Relaxed point defects in K4BaTa6Si4O26 (Amm2)

Each is one defect in a periodic cell, named by the atoms that it adds and removes. Nearby atoms may have rearranged, and its site needn't be the most stable one. Unless it was free, the lattice is the bulk crystal's, which may come from another functional.

Ga in place of one Ta atom (Ba3GaK12O78Si12Ta17, charge -1, atomic moments summing to 0.8 μB), loosely relaxed in r2SCAN:
123
Lattice="-7.7672 7.8325 -4.5573 -7.7672 -7.8325 -4.5573 -7.7672 0 9.1147" pbc="T T T"
Ta -13.571 -1.877 -6.178
Ta -13.593 1.877 -6.185
O -11.65 -2.2 -6.013
O -11.646 2.192 -6.042
O -17.599 0.001 -5.659
O -13.467 0.002 -5.668
O -9.854 0.004 -5.658
K -11.66 -4.688 -4.515
K -7.757 -4.666 -4.543
K -11.666 4.684 -4.514
K -7.755 4.691 -4.532
O -13.81 -2.385 -4.216
O -9.495 -2.378 -4.211
O -13.785 2.38 -4.221
O -9.483 2.386 -4.218
Ba -7.728 -0.04 -3.676
Ba -15.477 0.008 -3.601
O -9.856 -6.427 -3.507
O -9.861 6.428 -3.506
O -11.658 -2.556 -2.694
Si -10.036 -2.57 -2.708
Si -5.506 -2.573 -2.735
Si -13.29 -2.548 -2.692
Si -13.274 2.529 -2.689
O -11.639 2.537 -2.694
Si -10.017 2.563 -2.704
Si -5.511 2.569 -2.724
O -13.749 -4.006 -2.14
O -9.549 -3.998 -2.129
O -5.984 -4.001 -2.132
O -13.726 3.996 -2.147
O -9.543 3.997 -2.13
O -5.993 3.998 -2.138
O -13.87 -1.385 -1.766
O -9.471 -1.396 -1.76
O -6.05 -1.406 -1.761
O -17.255 1.394 -1.761
O -13.864 1.375 -1.766
O -9.43 1.39 -1.775
O -6.067 1.394 -1.774
O -17.243 -1.397 -1.75
Ta -9.728 -5.963 -1.625
O -7.769 -6.048 -1.64
Ta -9.721 5.961 -1.622
O -7.764 6.05 -1.645
O -11.645 -5.636 -1.437
O -11.641 5.635 -1.431
O -19.421 0.021 -0.585
O -3.878 0.009 -0.61
O -11.646 0.045 -0.545
Ga -13.574 -0.032 -0.385
Ta -21.347 0.001 -0.296
Ta -17.451 -0.005 -0.293
Ta -9.793 0.005 -0.317
Ta -5.859 -0.003 -0.301
Ta -1.96 -0.002 -0.302
O -15.531 -0.008 -0.162
O -7.756 -0.007 -0.183
K -15.498 -3.109 0.013
K -11.676 -3.091 0.039
K -7.763 -3.139 0.029
K -15.509 3.132 -0.034
K -11.698 3.075 0.041
K -7.76 3.143 0.014
O -13.829 -5.455 0.338
O -9.47 -5.461 0.344
O -13.819 5.454 0.343
O -9.462 5.463 0.351
O -21.211 -1.404 1.049
O -17.647 -1.409 1.045
O -13.462 -1.407 1.034
O -9.828 -1.407 1.045
O -21.224 1.411 1.044
O -17.561 1.405 1.048
O -13.562 1.371 1.029
O -9.808 1.423 1.036
O -5.666 1.405 1.048
O -5.657 -1.403 1.05
Si -13.283 -5.26 1.841
O -11.655 -5.254 1.835
Si -10.029 -5.263 1.84
O -11.643 5.249 1.845
Si -13.274 5.251 1.844
Si -10.018 5.257 1.846
O -17.304 -3.834 2.424
O -13.767 -3.843 2.435
O -9.536 -3.839 2.424
O -17.303 3.826 2.43
O -13.758 3.826 2.422
O -9.527 3.838 2.437
O -13.828 -6.45 2.78
Ta -13.57 -1.842 2.826
O -13.817 6.431 2.797
Ta -17.482 -1.872 2.928
Ta -9.732 -1.876 2.921
Ta -5.804 -1.882 2.924
O -15.549 -1.761 2.918
O -7.757 -1.788 2.917
O -15.538 1.769 2.921
Ta -13.576 1.833 2.886
O -7.758 1.772 2.92
Ta -9.7 1.864 2.913
Ta -5.794 1.871 2.925
Ta -17.506 1.872 2.952
O -11.653 2.164 2.998
O -11.64 -2.193 3.08
O -13.462 0.001 3.477
O -9.823 0.001 3.455
O -5.691 -0.002 3.451
K -11.651 -4.691 4.581
K -11.658 4.684 4.587
O -13.821 -2.377 4.891
O -9.474 -2.382 4.9
O -13.801 2.385 4.883
O -9.513 2.385 4.885
Ba -7.753 -0.015 5.457
O -11.643 -2.582 6.411
Si -10.019 -2.577 6.402
O -11.65 2.572 6.423
Si -10.025 2.571 6.402
O -9.454 1.394 7.339
O -9.459 -1.405 7.353
O -7.772 -0.003 8.926

Ga in place of one Ta atom (Ba3GaK12O78Si12Ta17, charge +1, atomic moments summing to 0.9 μB), loosely relaxed in r2SCAN:
123
Lattice="-7.7672 7.8325 -4.5573 -7.7672 -7.8325 -4.5573 -7.7672 0 9.1147" pbc="T T T"
Ta -13.579 -1.856 -6.209
Ta -13.58 1.902 -6.201
O -11.637 -2.161 -6.145
O -11.639 2.18 -6.09
O -17.601 -0.007 -5.69
O -13.481 0.013 -5.693
O -9.803 0.004 -5.716
K -7.778 -4.623 -4.552
K -11.672 -4.65 -4.474
K -11.672 4.608 -4.527
K -7.827 4.691 -4.525
O -13.763 -2.398 -4.26
O -9.573 -2.365 -4.238
O -13.757 2.403 -4.239
O -9.534 2.374 -4.237
Ba -7.77 -0.064 -3.67
Ba -15.524 -0.004 -3.733
O -9.919 -6.44 -3.513
O -9.924 6.421 -3.513
Si -5.516 -2.537 -2.759
Si -13.314 -2.602 -2.726
Si -10.065 -2.546 -2.707
Si -13.272 2.476 -2.689
Si -10.021 2.539 -2.706
O -11.691 -2.46 -2.615
O -11.641 2.479 -2.641
Si -5.508 2.556 -2.602
O -13.725 -4.068 -2.199
O -9.612 -3.999 -2.16
O -5.978 -3.995 -2.206
O -13.739 3.913 -2.082
O -9.553 3.984 -2.142
O -5.994 3.996 -2.093
O -13.878 1.244 -1.857
O -14.056 -1.501 -1.816
O -9.418 -1.396 -1.783
O -6.111 -1.415 -1.763
O -9.38 1.379 -1.786
O -7.774 -6.02 -1.654
O -17.16 -1.346 -1.734
O -17.137 1.36 -1.732
O -6.112 1.378 -1.71
O -7.774 6.047 -1.665
Ta -9.737 -5.968 -1.638
Ta -9.742 5.943 -1.634
O -11.65 -5.666 -1.409
O -11.647 5.606 -1.424
Ga -13.374 -0.215 -0.678
O -3.924 -0.026 -0.678
O -19.492 -0.001 -0.637
O -11.576 0.023 -0.62
Ta -17.729 0.013 -0.351
Ta -5.888 -0.057 -0.27
Ta -21.559 0.007 -0.272
Ta -9.732 0.002 -0.322
Ta -2.083 -0.011 -0.312
O -7.763 -0.037 -0.109
K -15.517 -3.245 0.002
K -7.78 -3.178 0.004
K -7.767 3.151 0.021
K -15.598 3.289 -0.024
K -11.627 -3.216 0.066
K -11.67 3.142 0.067
O -13.795 -5.507 0.351
O -9.479 -5.494 0.357
O -13.794 5.436 0.365
O -9.473 5.486 0.362
O -14.606 0.638 0.647
O -13.459 -1.446 0.939
O -21.243 -1.424 1.005
O -17.499 -1.362 0.978
O -9.831 -1.422 1.022
O -21.225 1.399 1.028
O -17.543 1.387 0.992
O -9.808 1.43 1.022
O -13.681 1.561 1.004
O -5.658 -1.474 1.051
O -5.638 1.339 1.064
O -11.634 -5.418 1.917
Si -13.262 -5.306 1.858
Si -10.008 -5.314 1.866
Si -13.255 5.303 1.875
Si -9.999 5.306 1.873
O -11.627 5.376 1.922
O -9.593 -3.864 2.44
O -17.313 -3.834 2.381
O -13.69 -3.843 2.395
O -17.326 3.839 2.381
O -13.703 3.87 2.488
O -9.559 3.865 2.457
O -13.899 -6.437 2.816
Ta -13.564 -1.84 2.774
O -13.884 6.469 2.791
Ta -17.474 -1.873 2.901
Ta -9.739 -1.875 2.9
O -7.763 -1.854 2.916
Ta -5.807 -1.943 2.935
O -15.529 -1.821 2.909
O -7.761 1.799 2.933
Ta -5.779 1.821 2.935
Ta -17.489 1.887 2.914
Ta -9.699 1.875 2.898
O -11.652 -2.154 3.047
O -15.531 1.859 2.975
O -11.672 2.166 2.994
Ta -13.589 1.945 3.109
O -5.728 -0.053 3.442
O -13.487 0.049 3.351
O -9.807 0.002 3.408
K -11.695 -4.62 4.601
K -11.629 4.671 4.646
O -13.794 -2.303 4.853
O -9.513 -2.327 4.893
O -9.56 2.336 4.892
O -13.804 2.372 4.989
Ba -7.788 -0.013 5.43
O -11.658 -2.519 6.439
Si -10.038 -2.543 6.4
Si -10.031 2.546 6.418
O -11.658 2.531 6.49
O -9.447 -1.395 7.368
O -9.446 1.388 7.372
O -7.852 -0.009 9.032

Fe in place of one Si atom (Ba3FeK12O78Si11Ta18, charge -2, atomic moments summing to 3.9 μB), loosely relaxed in r2SCAN:
123
Lattice="-7.7672 7.8325 -4.5573 -7.7672 -7.8325 -4.5573 -7.7672 0 9.1147" pbc="T T T"
Ta -13.569 -1.852 -6.192
Ta -13.593 1.901 -6.192
O -11.653 -2.206 -5.979
O -11.638 2.188 -6.008
O -17.615 -0.007 -5.666
O -13.439 0.012 -5.684
O -9.826 -0.004 -5.65
K -11.679 -4.682 -4.531
K -7.766 -4.691 -4.523
K -11.691 4.637 -4.492
O -14.051 2.419 -4.444
O -9.476 -2.383 -4.208
O -13.822 -2.348 -4.216
O -9.353 2.359 -4.217
Ba -15.493 0.014 -3.676
Ba -7.739 -0.022 -3.673
O -9.94 -6.433 -3.541
O -9.858 6.411 -3.522
Si -13.282 -2.589 -2.719
O -11.652 -2.568 -2.708
Si -10.025 -2.574 -2.708
Si -5.509 -2.549 -2.73
Fe -13.314 2.538 -2.747
O -11.481 2.598 -2.672
Si -9.904 2.581 -2.704
Si -5.529 2.569 -2.713
O -13.775 -4.026 -2.198
O -5.975 -3.999 -2.22
O -9.537 -3.993 -2.115
O -9.373 4.015 -2.139
O -5.995 4.005 -2.136
O -13.958 4.151 -2.019
O -7.81 -6.118 -1.858
O -17.218 -1.381 -1.777
O -9.466 -1.394 -1.766
O -9.33 1.399 -1.751
O -6.081 1.396 -1.759
Ta -9.713 -5.982 -1.653
O -13.847 -1.465 -1.729
O -6.08 -1.409 -1.747
O -17.2 1.406 -1.731
O -14.081 1.234 -1.636
Ta -9.719 5.942 -1.634
O -7.751 6.119 -1.627
O -11.647 -5.612 -1.466
O -11.629 5.622 -1.461
O -19.414 -0.025 -0.628
O -11.646 0.001 -0.625
O -3.888 -0.027 -0.642
Ta -21.337 0.02 -0.3
Ta -17.466 -0.013 -0.274
Ta -13.615 -0.012 -0.329
Ta -9.719 0.019 -0.315
Ta -5.819 -0.006 -0.282
Ta -1.949 -0.006 -0.302
O -7.763 -0.038 -0.138
K -11.628 -3.161 0.021
K -15.536 -3.14 0.017
K -7.766 -3.109 0.024
O -15.573 -0.145 -0.005
K -15.514 3.128 0.038
K -11.689 3.14 -0.02
K -7.746 3.144 0.054
O -9.447 -5.492 0.338
O -13.793 -5.349 0.333
O -9.478 5.448 0.338
O -13.836 5.531 0.377
O -21.204 -1.403 1.042
O -9.87 -1.39 1.042
O -21.195 1.442 0.951
O -9.865 1.421 1.037
O -5.672 1.402 1.045
O -13.424 -1.507 1.057
O -17.708 -1.432 1.057
O -5.65 -1.383 1.062
O -17.633 1.396 1.055
O -13.401 1.364 1.064
Si -13.25 -5.271 1.847
Si -9.985 -5.267 1.845
O -11.652 5.289 1.848
Si -10.024 5.275 1.843
O -11.617 -5.282 1.855
Si -13.281 5.271 1.858
O -17.325 -3.849 2.445
O -9.515 -3.817 2.397
O -17.322 3.835 2.432
O -13.748 3.818 2.385
O -9.549 3.848 2.431
O -13.731 -3.892 2.535
O -13.82 -6.51 2.701
O -13.86 6.392 2.846
Ta -17.494 -1.881 2.928
Ta -13.556 -1.889 2.906
Ta -5.821 -1.904 2.944
O -15.545 -1.801 2.89
Ta -9.715 -1.844 2.924
O -15.523 1.774 2.855
O -7.78 1.77 2.934
Ta -17.491 1.872 2.948
Ta -13.567 1.852 2.912
Ta -9.729 1.878 2.929
Ta -5.783 1.854 2.947
O -7.803 -1.592 2.951
O -11.645 -2.203 3.129
O -11.652 2.221 3.114
O -13.473 -0.01 3.46
O -9.917 0.023 3.467
O -5.679 0.054 3.526
K -11.622 -4.672 4.592
K -15.515 4.702 4.561
K -11.681 4.673 4.577
O -9.475 -2.388 4.897
O -13.844 -2.319 4.904
O -13.833 2.377 4.896
O -9.489 2.394 4.902
Ba -7.757 -0.005 5.436
Si -10.022 -2.566 6.401
O -11.648 -2.535 6.407
O -11.665 2.555 6.41
Si -10.039 2.563 6.404
O -9.445 -1.398 7.342
O -9.472 1.383 7.337
O -7.778 0.02 8.942

Fe in place of one Si atom (Ba3FeK12O78Si11Ta18, atomic moments summing to 3.8 μB), loosely relaxed in r2SCAN:
123
Lattice="-7.7672 7.8325 -4.5573 -7.7672 -7.8325 -4.5573 -7.7672 0 9.1147" pbc="T T T"
Ta -13.565 -1.886 -6.199
Ta -13.555 1.85 -6.242
O -11.648 -2.22 -6.002
O -11.643 2.198 -5.996
O -17.607 0.003 -5.676
O -13.428 -0.012 -5.725
O -9.828 -0.005 -5.663
K -11.659 -4.698 -4.526
K -7.77 -4.692 -4.541
K -11.639 4.702 -4.532
O -13.914 2.226 -4.286
O -13.818 -2.364 -4.223
O -9.472 -2.376 -4.215
O -9.391 2.372 -4.232
Ba -15.539 -0.024 -3.694
Ba -7.765 -0.01 -3.657
O -9.875 -6.425 -3.523
O -9.846 6.432 -3.519
O -11.555 2.671 -2.758
Si -13.274 -2.563 -2.722
O -11.649 -2.566 -2.711
Si -10.023 -2.566 -2.715
Si -5.507 -2.57 -2.702
Fe -13.337 2.552 -2.668
Si -9.942 2.604 -2.734
Si -5.515 2.556 -2.716
O -13.762 -3.997 -2.158
O -9.429 4.024 -2.152
O -9.537 -3.99 -2.125
O -5.972 -4.003 -2.118
O -5.998 3.99 -2.145
O -13.809 4.022 -1.852
O -17.222 -1.396 -1.767
O -13.832 -1.404 -1.757
O -9.475 -1.386 -1.766
O -9.439 1.415 -1.765
O -6.069 1.385 -1.757
O -7.765 -6.061 -1.717
O -6.081 -1.406 -1.75
O -14.128 1.328 -1.71
O -17.228 1.399 -1.739
Ta -9.72 -5.96 -1.638
Ta -9.709 5.959 -1.636
O -7.756 6.094 -1.631
O -11.647 -5.62 -1.468
O -11.643 5.637 -1.478
O -19.421 -0.03 -0.625
O -3.891 -0.019 -0.603
O -11.674 0.052 -0.645
Ta -21.351 -0.013 -0.315
Ta -17.483 -0.009 -0.299
Ta -13.602 -0.032 -0.273
Ta -9.727 0.018 -0.313
Ta -5.826 -0.012 -0.29
Ta -1.948 0.001 -0.305
O -7.777 -0.002 -0.172
O -15.551 -0.08 -0.09
K -11.636 -3.161 0.026
K -15.544 -3.147 0.025
K -7.788 -3.139 0.014
K -7.763 3.15 0.032
K -11.643 3.156 0.004
K -15.555 3.144 0.074
O -9.462 -5.481 0.339
O -13.807 -5.412 0.333
O -9.497 5.453 0.335
O -13.834 5.555 0.381
O -21.208 -1.412 1.036
O -9.889 -1.382 1.035
O -21.181 1.42 0.994
O -17.647 1.39 1.05
O -13.427 1.389 1.041
O -9.864 1.411 1.041
O -17.661 -1.416 1.052
O -13.423 -1.437 1.05
O -5.691 -1.431 1.058
O -5.677 1.388 1.054
Si -13.261 -5.269 1.841
O -11.634 -5.279 1.846
Si -10.006 -5.272 1.843
Si -10.028 5.267 1.844
Si -13.279 5.272 1.859
O -11.654 5.282 1.863
O -17.311 -3.841 2.425
O -9.533 -3.827 2.399
O -17.317 3.83 2.407
O -13.752 3.823 2.395
O -9.547 3.836 2.421
O -13.739 -3.853 2.459
O -13.827 -6.468 2.753
O -13.86 6.408 2.838
Ta -17.494 -1.88 2.926
Ta -13.567 -1.89 2.946
Ta -9.72 -1.866 2.917
O -15.53 -1.792 2.901
O -7.765 -1.74 2.897
O -15.527 1.771 2.871
O -7.765 1.779 2.917
Ta -17.489 1.868 2.929
Ta -13.569 1.866 2.923
Ta -9.729 1.878 2.926
Ta -5.801 1.899 2.931
Ta -5.791 -1.826 2.967
O -11.644 -2.199 3.109
O -11.651 2.196 3.105
O -13.47 -0.009 3.444
O -9.839 0.004 3.445
O -5.684 0.034 3.488
K -11.623 -4.673 4.576
K -15.523 4.689 4.562
K -11.653 4.676 4.586
O -13.825 -2.377 4.91
O -9.48 -2.367 4.891
O -13.824 2.357 4.893
O -9.487 2.378 4.895
Ba -7.776 0.009 5.46
Si -10.022 -2.565 6.396
O -11.649 -2.545 6.406
O -11.656 2.556 6.408
Si -10.03 2.566 6.399
O -9.47 1.391 7.345
O -9.454 -1.399 7.35
O -7.768 0.02 8.942

Fe in place of one Si atom (Ba3FeK12O78Si11Ta18, charge +2, atomic moments summing to 1.9 μB), loosely relaxed in r2SCAN:
123
Lattice="-7.7672 7.8325 -4.5573 -7.7672 -7.8325 -4.5573 -7.7672 0 9.1147" pbc="T T T"
Ta -13.544 1.829 -6.349
Ta -13.57 -1.883 -6.208
O -11.654 -2.188 -6.042
O -11.672 2.178 -5.97
O -17.628 0.007 -5.673
O -13.472 0.009 -5.696
O -9.834 -0.006 -5.668
K -7.79 -4.682 -4.569
K -7.77 4.675 -4.551
K -11.631 -4.693 -4.526
K -11.624 4.711 -4.517
O -9.473 -2.367 -4.222
O -13.814 -2.345 -4.233
O -13.949 2.394 -4.234
O -9.485 2.372 -4.222
Ba -15.592 -0.068 -3.71
Ba -7.774 -0.01 -3.643
O -9.813 -6.428 -3.502
O -9.862 6.441 -3.511
O -11.64 -2.553 -2.718
Si -10.015 -2.561 -2.719
Si -5.501 -2.57 -2.674
Si -13.258 -2.522 -2.734
O -11.649 2.535 -2.708
Fe -13.341 2.56 -2.71
Si -9.963 2.565 -2.712
Si -5.516 2.565 -2.715
O -5.998 4.007 -2.16
O -13.758 -3.95 -2.146
O -9.533 -3.995 -2.144
O -5.975 -4.009 -2.114
O -13.866 3.992 -2.101
O -9.561 4.002 -2.136
O -17.217 -1.412 -1.76
O -13.82 -1.358 -1.775
O -9.463 -1.397 -1.753
O -17.207 1.387 -1.77
O -13.963 1.356 -1.776
O -9.461 1.393 -1.754
O -6.064 -1.401 -1.723
O -6.08 1.406 -1.746
O -7.786 6.053 -1.654
O -7.732 -6.051 -1.602
Ta -9.74 -5.936 -1.627
Ta -9.733 5.978 -1.635
O -11.642 -5.612 -1.474
O -11.677 5.587 -1.491
O -19.408 -0.028 -0.634
O -11.665 0.038 -0.622
O -3.883 0.029 -0.593
Ta -21.362 -0.053 -0.382
Ta -17.485 -0.008 -0.321
Ta -9.707 -0.014 -0.279
Ta -5.818 0.022 -0.293
Ta -1.947 0.005 -0.304
Ta -13.55 -0.125 -0.178
O -15.497 0.029 -0.201
O -7.773 0.004 -0.162
K -15.562 -3.171 0.033
K -11.608 -3.184 0.02
K -7.796 -3.085 -0.006
K -7.772 3.165 0.022
K -15.567 3.14 0.104
K -11.621 3.123 0.058
O -9.469 -5.455 0.337
O -13.796 -5.38 0.332
O -13.805 5.448 0.32
O -9.501 5.469 0.335
O -21.192 1.43 0.946
O -21.213 -1.388 1.026
O -17.583 -1.394 1.038
O -17.647 1.389 1.039
O -13.436 1.372 1.046
O -13.424 -1.508 1.066
O -9.874 -1.409 1.055
O -5.661 -1.381 1.074
O -9.859 1.39 1.055
O -5.68 1.417 1.067
Si -13.253 -5.267 1.844
Si -10.006 -5.27 1.844
Si -13.272 5.232 1.824
Si -10.028 5.256 1.844
O -11.631 -5.286 1.854
O -11.652 5.268 1.862
O -17.324 -3.83 2.409
O -9.531 -3.839 2.429
O -17.332 3.819 2.414
O -13.753 3.801 2.393
O -9.551 3.819 2.409
O -13.727 -3.865 2.497
O -13.827 -6.481 2.734
O -13.857 6.396 2.777
Ta -17.491 -1.878 2.928
Ta -9.721 -1.888 2.943
O -15.521 -1.801 2.916
O -7.721 -1.814 2.889
O -15.545 1.768 2.909
O -7.758 1.803 2.919
Ta -17.496 1.857 2.912
Ta -13.577 1.859 2.942
Ta -9.737 1.872 2.933
Ta -5.83 1.982 2.92
Ta -13.576 -1.92 3.015
Ta -5.768 -1.691 2.983
O -11.634 -2.189 3.131
O -11.654 2.168 3.11
O -13.476 -0.025 3.44
O -9.781 -0.012 3.442
O -5.673 0.079 3.53
K -11.61 -4.66 4.565
K -11.635 4.692 4.601
O -13.831 -2.374 4.939
O -9.465 -2.368 4.906
O -13.83 2.349 4.898
O -9.488 2.361 4.899
Ba -7.806 0.024 5.483
Si -10.022 -2.569 6.407
O -11.647 -2.548 6.412
O -11.66 2.555 6.409
Si -10.037 2.567 6.4
O -9.461 -1.402 7.366
O -9.468 1.402 7.357
O -7.755 0.003 8.914

Fe in place of one Si atom (Ba3FeK12O78Si11Ta18, charge -4, atomic moments summing to 3.8 μB), loosely relaxed in r2SCAN:
123
Lattice="-7.7672 7.8325 -4.5573 -7.7672 -7.8325 -4.5573 -7.7672 0 9.1147" pbc="T T T"
Ta -13.569 -1.84 -6.193
Ta -13.587 1.905 -6.185
O -11.649 -2.218 -5.985
O -11.638 2.192 -6.02
O -17.624 -0.01 -5.657
O -13.426 0.007 -5.685
O -9.833 -0.008 -5.644
K -11.683 -4.693 -4.528
K -7.767 -4.705 -4.512
O -14.004 2.456 -4.452
K -11.686 4.64 -4.492
K -7.746 4.716 -4.536
O -13.827 -2.364 -4.215
O -9.465 -2.399 -4.207
O -9.341 2.383 -4.226
Ba -15.482 0.026 -3.712
Ba -7.746 -0.013 -3.695
O -9.924 -6.421 -3.543
O -9.847 6.404 -3.532
Si -13.284 -2.594 -2.721
O -11.651 -2.572 -2.713
Si -10.019 -2.574 -2.709
Si -5.512 -2.543 -2.731
Fe -13.336 2.542 -2.699
O -11.48 2.596 -2.716
Si -9.904 2.581 -2.718
Si -5.528 2.564 -2.71
O -13.77 -4.028 -2.194
O -5.99 -3.99 -2.244
O -9.535 -3.987 -2.103
O -9.378 4.004 -2.129
O -5.992 3.99 -2.119
O -13.959 4.135 -1.906
O -7.802 -6.128 -1.823
O -17.214 -1.371 -1.8
O -9.466 -1.385 -1.781
O -6.091 -1.407 -1.755
O -9.33 1.391 -1.778
O -6.083 1.381 -1.775
Ta -9.714 -5.989 -1.654
O -13.856 -1.471 -1.737
O -14.098 1.201 -1.66
O -17.192 1.402 -1.742
Ta -9.717 5.942 -1.642
O -7.751 6.111 -1.644
O -11.641 -5.614 -1.462
O -11.636 5.628 -1.485
O -19.41 -0.013 -0.629
O -11.659 0.018 -0.613
O -3.888 -0.027 -0.633
Ta -21.347 0.02 -0.292
Ta -17.473 -0.018 -0.275
Ta -13.625 -0.018 -0.317
Ta -9.724 0.026 -0.314
Ta -5.827 -0.016 -0.27
Ta -1.955 -0.01 -0.3
O -7.77 -0.022 -0.141
K -11.617 -3.16 0.02
K -15.54 -3.127 0.021
K -7.765 -3.107 0.04
O -15.577 -0.14 0.004
K -11.7 3.133 -0.039
K -7.743 3.129 0.049
K -15.537 3.115 0.072
O -9.446 -5.475 0.342
O -13.782 -5.309 0.335
O -9.481 5.424 0.336
O -13.851 5.552 0.397
O -21.199 1.452 0.946
O -13.419 -1.519 1.043
O -21.202 -1.411 1.036
O -17.703 -1.447 1.047
O -9.874 -1.39 1.037
O -9.854 1.44 1.031
O -5.674 -1.417 1.056
O -17.634 1.403 1.051
O -13.429 1.374 1.052
O -5.671 1.396 1.053
Si -10.022 5.272 1.841
Si -13.248 -5.269 1.851
O -11.613 -5.277 1.861
Si -9.978 -5.264 1.85
Si -13.285 5.273 1.864
O -11.652 5.283 1.852
O -9.507 -3.821 2.407
O -17.317 3.845 2.44
O -13.755 3.825 2.393
O -17.321 -3.862 2.467
O -9.536 3.861 2.453
O -13.729 -3.908 2.571
O -13.819 -6.528 2.669
Ta -17.498 -1.877 2.928
Ta -13.564 -1.885 2.904
Ta -5.827 -1.898 2.95
O -15.54 -1.807 2.878
Ta -9.718 -1.834 2.92
O -7.805 -1.588 2.932
O -15.524 1.766 2.866
O -7.773 1.768 2.941
Ta -17.486 1.865 2.945
Ta -13.569 1.85 2.908
Ta -9.73 1.878 2.924
O -13.859 6.39 2.854
Ta -5.792 1.848 2.952
O -11.644 -2.212 3.111
O -11.652 2.227 3.1
O -13.454 -0.01 3.451
O -9.922 0.027 3.476
O -5.667 0.053 3.546
K -11.625 -4.673 4.599
K -11.684 4.669 4.582
O -9.481 -2.402 4.895
O -13.835 -2.3 4.903
O -13.827 2.389 4.898
O -9.49 2.42 4.902
Ba -7.761 -0.007 5.415
Si -10.02 -2.565 6.401
O -11.648 -2.528 6.414
O -11.662 2.547 6.411
Si -10.033 2.563 6.405
O -9.436 -1.388 7.323
O -9.463 1.373 7.317
O -7.773 0.026 8.935

Fe in place of one Si atom (Ba3FeK12O78Si11Ta18, charge -1, atomic moments summing to 4.8 μB), loosely relaxed in r2SCAN:
123
Lattice="-7.7672 7.8325 -4.5573 -7.7672 -7.8325 -4.5573 -7.7672 0 9.1147" pbc="T T T"
Ta -13.567 -1.865 -6.192
Ta -13.581 1.885 -6.208
O -11.652 -2.204 -5.989
O -11.649 2.188 -6.005
O -17.617 -0.004 -5.671
O -13.447 0.008 -5.695
O -9.826 -0.004 -5.657
K -7.755 4.698 -4.551
K -11.668 -4.685 -4.529
K -7.768 -4.691 -4.527
K -11.664 4.66 -4.507
O -14.003 2.387 -4.395
O -9.477 -2.378 -4.211
O -13.822 -2.345 -4.214
O -9.384 2.363 -4.222
Ba -15.522 -0.012 -3.682
Ba -7.749 -0.02 -3.663
O -9.919 -6.433 -3.533
O -9.856 6.421 -3.521
Si -13.28 -2.583 -2.717
O -11.652 -2.569 -2.708
Si -10.025 -2.57 -2.71
Si -5.507 -2.555 -2.72
Fe -13.33 2.552 -2.714
O -11.512 2.614 -2.687
Si -9.918 2.585 -2.709
Si -5.523 2.568 -2.715
O -13.772 -4.023 -2.19
O -5.976 -4.002 -2.192
O -9.54 -3.994 -2.123
O -9.408 4.018 -2.141
O -5.996 4.002 -2.138
O -13.918 4.128 -2.001
O -7.797 -6.102 -1.808
O -17.222 -1.39 -1.772
O -9.469 -1.391 -1.765
O -9.37 1.401 -1.753
O -6.077 1.395 -1.762
O -13.846 -1.459 -1.723
O -6.08 -1.409 -1.747
O -14.031 1.223 -1.69
O -17.204 1.406 -1.736
Ta -9.716 -5.97 -1.647
Ta -9.719 5.952 -1.636
O -7.757 6.104 -1.63
O -11.649 -5.614 -1.466
O -11.641 5.625 -1.466
O -19.417 -0.023 -0.625
O -11.651 0.004 -0.614
O -3.888 -0.023 -0.631
Ta -21.342 0.006 -0.309
Ta -17.469 -0.011 -0.286
Ta -13.598 -0.034 -0.298
Ta -9.71 0.011 -0.308
Ta -5.815 -0.003 -0.292
Ta -1.946 -0.002 -0.306
O -7.764 -0.026 -0.151
K -11.626 -3.155 0.025
K -15.537 -3.146 0.021
K -7.767 -3.124 0.026
O -15.561 -0.109 -0.047
K -15.532 3.138 0.048
K -11.671 3.146 -0.001
K -7.751 3.149 0.046
O -9.454 -5.488 0.337
O -13.797 -5.377 0.332
O -9.487 5.452 0.337
O -13.83 5.53 0.371
O -21.205 -1.401 1.044
O -9.869 -1.389 1.045
O -21.193 1.428 0.978
O -13.422 1.372 1.048
O -9.862 1.416 1.039
O -5.67 1.395 1.048
O -13.425 -1.48 1.056
O -17.685 -1.422 1.055
O -5.66 -1.392 1.062
O -17.641 1.394 1.054
Si -13.253 -5.269 1.845
Si -9.991 -5.268 1.844
Si -10.027 5.268 1.843
O -11.622 -5.281 1.852
Si -13.281 5.268 1.856
O -11.653 5.281 1.856
O -17.323 -3.843 2.434
O -9.52 -3.819 2.396
O -17.324 3.833 2.426
O -13.753 3.815 2.382
O -9.546 3.841 2.427
O -13.732 -3.875 2.505
O -13.822 -6.491 2.725
O -13.857 6.396 2.841
Ta -17.495 -1.882 2.928
Ta -13.562 -1.89 2.923
Ta -9.721 -1.854 2.925
Ta -5.811 -1.866 2.948
O -15.54 -1.795 2.895
O -7.791 -1.632 2.944
O -15.528 1.774 2.872
O -7.774 1.767 2.928
Ta -17.491 1.871 2.939
Ta -13.566 1.86 2.921
Ta -9.727 1.876 2.93
Ta -5.788 1.872 2.939
O -11.647 -2.201 3.123
O -11.654 2.211 3.104
O -13.471 -0.007 3.445
O -9.893 0.015 3.458
O -5.68 0.043 3.506
K -11.623 -4.673 4.586
K -11.668 4.679 4.582
O -9.477 -2.384 4.896
O -13.834 -2.336 4.905
O -13.829 2.374 4.894
O -9.49 2.387 4.898
Ba -7.766 0.001 5.447
Si -10.022 -2.566 6.4
O -11.648 -2.538 6.407
O -11.662 2.557 6.408
Si -10.035 2.565 6.401
O -9.447 -1.4 7.346
O -9.471 1.389 7.342
O -7.773 0.022 8.942
